Relaxed crystal structures

Tm6ReO12 (R-3), relaxed in r2SCAN:
{"group": "R-3", "cell": {"a": 9.605, "c": 9.116}, "sites": [["Tm", "18f", 0.0405, 0.2536, 0.6433], ["Re", "3a", 0, 0, 0], ["O", "18f", 0.0315, 0.2221, 0.3992], ["O", "18f", 0.0368, 0.1863, 0.8882]]}
